Relaxed structures: P42/mnm TaO2(110) on Fm-3m TiC(100)

5 cells of TaO2(110) on 10 of TiC(100), with [1-10] along [01-3]; the film is strained by −2.2% and −4.1% in the plane and +1.5% along its normal. The learned potential PET-MAD placed the film on the substrate, for up to three pairs of terminations. DFT then relaxed up to 6 Å on each side of the interface, with the rest of the substrate held and the rest of the film rigid, and the same atoms of each slab alone.

The interface (60 C, 80 O, 40 Ta and 60 Ti atoms), relaxed in r2SCAN+rVV10:
240
Lattice="3.0589 6.1178 0 -12.2356 6.1178 0 0 0 40.32" pbc="T T F"
C -0.001 0 6.968
C -6.119 3.059 6.968
C -3.06 3.059 6.968
C -0.001 3.059 6.968
C -9.178 6.118 6.968
C -6.119 6.118 6.968
C -3.06 6.118 6.968
C -0.001 6.118 6.968
C -9.178 9.177 6.968
C -6.119 9.177 6.968
Ti -1.531 1.53 7.068
Ti -7.649 4.589 7.068
Ti -4.59 4.589 7.068
Ti -1.531 4.589 7.068
Ti 1.528 4.589 7.068
Ti -10.708 7.648 7.068
Ti -7.649 7.648 7.068
Ti -4.59 7.648 7.068
Ti -1.531 7.648 7.068
Ti -7.649 10.707 7.068
C -1.531 1.529 9.141
C -7.649 4.588 9.141
C -4.59 4.588 9.141
C -1.531 4.588 9.141
C 1.528 4.588 9.141
C -10.708 7.647 9.141
C -7.649 7.647 9.141
C -4.59 7.647 9.141
C -1.531 7.647 9.141
C -7.649 10.706 9.141
Ti -0.001 0.002 9.157
Ti -6.119 3.061 9.157
Ti -3.06 3.061 9.157
Ti -0.001 3.061 9.157
Ti -9.178 6.12 9.157
Ti -6.119 6.12 9.157
Ti -3.06 6.12 9.157
Ti -0.001 6.12 9.157
Ti -9.178 9.178 9.157
Ti -6.119 9.178 9.157
Ti -1.53 1.532 11.302
C -3.059 3.058 11.294
C 0 3.058 11.294
Ti -7.648 4.591 11.302
Ti -4.589 4.591 11.302
Ti -1.531 4.591 11.302
Ti 1.528 4.591 11.302
C -9.177 6.117 11.294
C -6.118 6.117 11.294
C -3.059 6.117 11.294
C 0 6.117 11.294
C 3.059 6.117 11.294
Ti -10.707 7.649 11.302
Ti -7.648 7.649 11.302
Ti -4.589 7.649 11.302
Ti -1.531 7.649 11.302
C -9.177 9.176 11.294
C -6.118 9.176 11.294
C -3.059 9.176 11.294
Ti -7.648 10.708 11.302
Ti -0.007 0.012 13.447
Ti -6.135 3.069 13.441
Ti -3.053 3.07 13.443
Ti 0 3.057 13.45
Ti -3.066 6.101 13.437
Ti 0.01 6.114 13.431
Ti -9.169 9.172 13.447
C -1.52 1.525 13.466
C -7.642 4.58 13.478
C -4.589 4.584 13.463
C -1.537 4.589 13.458
C 1.526 4.6 13.481
Ti -9.176 6.126 13.454
Ti -6.122 6.115 13.464
C -10.702 7.65 13.455
C -7.653 7.65 13.472
C -4.598 7.649 13.486
C -1.531 7.644 13.475
Ti -6.113 9.173 13.451
C -7.642 10.704 13.491
Ti -1.527 7.642 15.487
Ti -1.566 1.544 15.612
C -3.066 3.017 15.649
C 0.007 3.088 15.618
Ti -7.673 4.593 15.619
Ti -4.593 4.558 15.593
Ti -1.506 4.576 15.587
Ti 1.53 4.603 15.576
C -3.057 6.127 15.641
C -0.011 6.138 15.645
Ti -7.621 7.644 15.618
Ti -4.585 7.623 15.598
Ti -10.712 7.659 15.577
Ti -7.641 10.71 15.566
C -9.172 12.227 15.646
C -9.184 6.098 15.66
C -6.123 6.128 15.655
C -3.047 9.14 15.659
C -9.178 9.21 15.65
C -6.117 9.176 15.69
C -10.708 7.672 17.648
Ti 0.023 0.083 17.68
Ti -6.093 3.116 17.701
Ti 0.02 3.061 17.747
C -4.577 4.518 17.696
C -1.525 4.591 17.708
Ti -3.044 5.984 17.668
C -7.693 7.676 17.737
Ti -9.196 9.137 17.679
C -1.493 1.512 17.815
Ti -2.993 3.094 17.848
C -7.621 4.542 17.766
Ti -6.179 6.076 17.795
Ti -0.027 6.127 17.759
Ti -9.181 6.194 17.768
Ti -6.097 9.175 17.808
C -4.582 7.618 18.014
C 1.499 4.702 18.072
C -7.645 10.667 18.161
C -1.654 7.55 18.621
O 0.2 2.724 19.754
O -2.411 3.523 19.814
O -6.955 6.125 19.789
O -9.52 7.138 19.88
Ta -3.958 7.464 19.948
O -4.47 5.418 20.012
Ta 1.53 5.465 20.122
Ta -7.91 10.425 20.189
O -11.821 6.167 20.523
Ta -0.892 6.978 20.527
O -9.841 9.766 20.678
O -6.675 3.361 20.766
O -1.917 1.162 21.038
O -0.154 4.988 21.046
Ta -10.859 7.987 21.044
O -7.544 8.588 21.121
Ta -1.089 2.976 21.218
O -9.323 4.982 21.173
O -2.536 6.267 21.196
Ta -8.18 6.659 21.196
Ta -5.64 9.108 21.224
Ta -3.413 4.341 21.289
Ta -6.038 5.113 21.261
O -4.164 2.565 21.383
O -5.265 7.204 21.512
O -9.584 7.39 22.638
O 0.351 2.493 22.677
O -2.128 3.839 22.797
O -4.703 4.864 22.824
O -7.168 5.895 22.824
O -5.4 9.426 23.184
O -7.95 10.454 23.207
O -3.091 8.082 23.447
O 1.841 5.552 23.469
O -0.627 6.787 23.547
Ta -9.559 7.446 24.602
Ta 0.314 2.517 24.703
Ta -4.612 4.98 24.744
Ta -1.921 7.475 24.732
O -7.627 8.076 24.688
Ta -6.707 9.854 24.746
Ta -8.996 10.992 24.654
O -1.598 1.842 24.809
Ta -2.141 3.765 24.761
Ta -7.026 6.152 24.755
Ta 0.677 6.162 24.788
O -5.173 6.917 24.81
Ta -4.431 8.73 24.759
O -3.998 3.043 24.883
O -0.277 4.451 24.863
O -8.961 5.547 24.871
O -2.717 5.68 24.871
O -11.414 6.707 24.862
O -10.064 9.367 24.879
O -6.454 4.236 25.004
O 1.814 5.584 26.312
O -0.633 6.807 26.312
O -3.08 8.031 26.312
O -5.527 9.255 26.312
O -7.974 10.478 26.312
O 0.286 2.527 26.767
O -2.161 3.751 26.767
O -4.608 4.975 26.767
O -7.055 6.198 26.767
O -9.502 7.422 26.767
Ta -0.939 3.136 28.252
Ta -3.386 4.359 28.252
Ta -5.833 5.583 28.252
Ta 1.814 5.582 28.34
Ta -8.28 6.806 28.252
Ta -0.633 6.805 28.34
Ta -10.727 8.03 28.252
Ta -3.08 8.029 28.34
Ta -5.528 9.252 28.34
Ta -7.975 10.476 28.34
O -1.806 1.406 28.464
O -4.253 2.629 28.464
O -6.7 3.853 28.464
O -0.073 4.867 28.482
O -9.147 5.076 28.464
O -2.52 6.09 28.482
O -11.595 6.3 28.464
O -4.968 7.314 28.482
O -7.415 8.538 28.482
O -9.862 9.761 28.482
O 0.28 2.517 29.842
O -2.168 3.74 29.842
O -4.615 4.964 29.842
O -7.062 6.187 29.842
O -9.509 7.411 29.842
O 1.821 5.591 30.516
O -0.626 6.814 30.516
O -3.074 8.038 30.516
O -5.521 9.261 30.516
O -7.968 10.485 30.516
Ta 0.299 2.527 31.679
Ta -2.148 3.75 31.679
Ta -4.595 4.974 31.679
Ta -7.042 6.197 31.679
Ta -9.489 7.421 31.679
Ta 0.598 6.204 32.047
Ta -1.849 7.428 32.047
Ta -4.296 8.651 32.047
Ta -6.743 9.875 32.047
Ta -9.19 11.098 32.047
O -1.546 1.903 32.205
O -3.993 3.127 32.205
O -6.44 4.351 32.205
O -0.309 4.378 32.201
O -8.887 5.574 32.205
O -2.757 5.602 32.201
O -11.334 6.798 32.205
O -5.204 6.825 32.201
O -7.651 8.049 32.201
O -10.098 9.272 32.201
O 1.822 5.591 33.364
O -0.625 6.815 33.364
O -3.072 8.038 33.364
O -5.519 9.262 33.364
O -7.966 10.485 33.364

The strained slab of P42/mnm TaO2(110) alone (80 O and 40 Ta atoms), relaxed in r2SCAN+rVV10:
120
Lattice="3.0589 6.1178 0 -12.2356 6.1178 0 0 0 26.88" pbc="T T F"
O 0.285 2.68 6.404
O -2.104 3.874 6.393
O -4.536 5.102 6.605
O -9.52 7.595 6.61
O -7.03 6.345 6.687
O -1.828 1.447 7.743
O 0.007 5.116 7.741
O -4.277 2.695 7.779
O -6.719 3.906 7.765
Ta -3.147 4.393 7.814
O -9.158 5.129 7.761
O -2.464 6.319 7.795
O -11.599 6.354 7.79
O -4.904 7.54 7.805
Ta -10.915 8.277 7.839
O -7.343 8.756 7.801
O -9.786 9.983 7.806
Ta -5.732 5.679 7.869
Ta -8.348 6.987 7.878
Ta -0.907 3.281 7.962
Ta 1.838 5.73 8.297
Ta -0.604 6.951 8.287
Ta -3.048 8.172 8.307
Ta -5.502 9.399 8.323
Ta -7.947 10.621 8.303
O -7.033 6.321 9.412
O -4.614 5.121 9.453
O -9.452 7.541 9.455
O 0.336 2.66 9.588
O -2.167 3.912 9.576
O 1.822 5.747 10.161
O -0.585 6.95 10.153
O -3.015 8.177 10.159
O -5.482 9.419 10.158
O -7.969 10.655 10.15
O -7.552 8.31 11.441
Ta -2.113 3.893 11.54
O -6.494 4.381 11.502
Ta -4.641 5.154 11.514
O -8.913 5.591 11.48
Ta -7.024 6.345 11.488
O -5.135 7.101 11.463
Ta -9.406 7.538 11.547
Ta 0.301 2.686 11.56
O -11.308 6.857 11.621
O -9.998 9.469 11.609
O -4.043 3.231 11.671
O -2.745 5.834 11.661
Ta 0.615 6.354 11.737
Ta -1.798 7.559 11.746
Ta -9.189 11.255 11.75
O -1.559 1.984 11.829
O -0.253 4.597 11.823
Ta -4.256 8.784 11.762
Ta -6.743 10.027 11.753
O 1.844 5.734 13.239
O -0.604 6.958 13.239
O -3.051 8.182 13.239
O -5.498 9.405 13.239
O -7.945 10.629 13.239
O 0.316 2.678 13.694
O -2.132 3.902 13.694
O -4.579 5.125 13.694
O -7.026 6.349 13.694
O -9.473 7.572 13.694
Ta -0.909 3.286 15.179
Ta -3.356 4.51 15.179
Ta -5.803 5.733 15.179
Ta -8.251 6.957 15.179
Ta -10.698 8.18 15.179
Ta 1.843 5.732 15.267
Ta -0.604 6.956 15.267
Ta -3.051 8.179 15.267
Ta -5.498 9.403 15.267
Ta -7.945 10.626 15.267
O -1.777 1.556 15.392
O -4.224 2.78 15.392
O -6.671 4.003 15.392
O -0.044 5.018 15.409
O -9.118 5.227 15.392
O -2.491 6.241 15.409
O -11.565 6.451 15.392
O -4.938 7.465 15.409
O -7.385 8.688 15.409
O -9.832 9.912 15.409
O 0.309 2.667 16.769
O -2.138 3.891 16.769
O -4.585 5.114 16.769
O -7.032 6.338 16.769
O -9.48 7.562 16.769
O 1.85 5.741 17.443
O -0.597 6.965 17.443
O -3.044 8.188 17.443
O -5.491 9.412 17.443
O -7.938 10.636 17.443
Ta 0.329 2.677 18.606
Ta -2.119 3.901 18.606
Ta -4.566 5.124 18.606
Ta -7.013 6.348 18.606
Ta -9.46 7.572 18.606
Ta 0.628 6.354 18.974
Ta -1.819 7.578 18.974
Ta -4.266 8.802 18.974
Ta -6.713 10.025 18.974
Ta -9.161 11.249 18.974
O -1.516 2.054 19.132
O -3.964 3.277 19.132
O -6.411 4.501 19.132
O -0.28 4.529 19.128
O -8.858 5.725 19.132
O -2.727 5.752 19.128
O -11.305 6.948 19.132
O -5.174 6.976 19.128
O -7.621 8.2 19.128
O -10.068 9.423 19.128
O 1.852 5.742 20.291
O -0.595 6.965 20.291
O -3.042 8.189 20.291
O -5.49 9.412 20.291
O -7.937 10.636 20.291
